Relaxed crystal structures

NiGeSe (Pca21), relaxed in r2SCAN+rVV10:
{"group": "Pca2_1", "cell": {"a": 5.771, "b": 5.808, "c": 5.751}, "sites": [["Ni", "4a", 0.0022, 0.2503, 0], ["Ge", "4a", 0.6244, 0.8789, 0.6241], ["Se", "4a", 0.3774, 0.6316, 0.3782]]}

NiGeSe (P21/c), relaxed in r2SCAN+rVV10:
{"group": "P2_1/c", "cell": {"a": 5.989, "b": 5.784, "c": 5.925, "beta": 105.43}, "sites": [["Ni", "4e", 0.2509, 0.005, 0.2592], ["Ge", "4e", 0.135, 0.3694, 0.3639], ["Se", "4e", 0.3463, 0.6303, 0.1564]]}

NiZrSe2 (P3m1), relaxed in r2SCAN+rVV10:
{"group": "P3m1", "cell": {"a": 3.865, "c": 5.966}, "sites": [["Zr", "1a", 0, 0, 0], ["Se", "1b", "1/3", "2/3", 0.2696], ["Se", "1c", "2/3", "1/3", 0.7369], ["Ni", "1c", "2/3", "1/3", 0.3291]]}

NiGeSe (P213), relaxed in r2SCAN+rVV10:
{"group": "P2_13", "cell": {"a": 5.78}, "sites": [["Ni", "4a", -0.0001, -0.0001, -0.0001], ["Ge", "4a", 0.6213, 0.6213, 0.6213], ["Se", "4a", 0.3741, 0.3741, 0.3741]]}

NiSnSe (Pca21), relaxed in r2SCAN+rVV10:
{"group": "Pca2_1", "cell": {"a": 6.045, "b": 6.029, "c": 6.027}, "sites": [["Ni", "4a", 0.9888, 0.2686, 0], ["Sn", "4a", 0.6288, 0.8748, 0.6246], ["Se", "4a", 0.3715, 0.623, 0.3669]]}

NiSiSe (Pca21), relaxed in PBEsol:
{"group": "Pca2_1", "cell": {"a": 5.632, "b": 5.69, "c": 5.597}, "sites": [["Ni", "4a", 0.0087, 0.2433, 0], ["Si", "4a", 0.6231, 0.8824, 0.6243], ["Se", "4a", 0.3787, 0.6342, 0.3833]]}

NiSe (R3m), relaxed in r2SCAN+rVV10:
{"group": "R3m", "cell": {"a": 9.92, "c": 3.323}, "sites": [["Ni", "9b", 0.9149, 0.0851, 0.477], ["Se", "9b", 0.1131, 0.8869, -0.0038]]}

NiGeSe (Pmn21), relaxed in r2SCAN+rVV10:
{"group": "Pmn2_1", "cell": {"a": 3.539, "b": 4.856, "c": 5.763}, "sites": [["Ni", "2a", 0, 0.7459, 0], ["Ge", "2a", 0, 0.9634, 0.3656], ["Se", "2a", 0, 0.552, 0.6268]]}
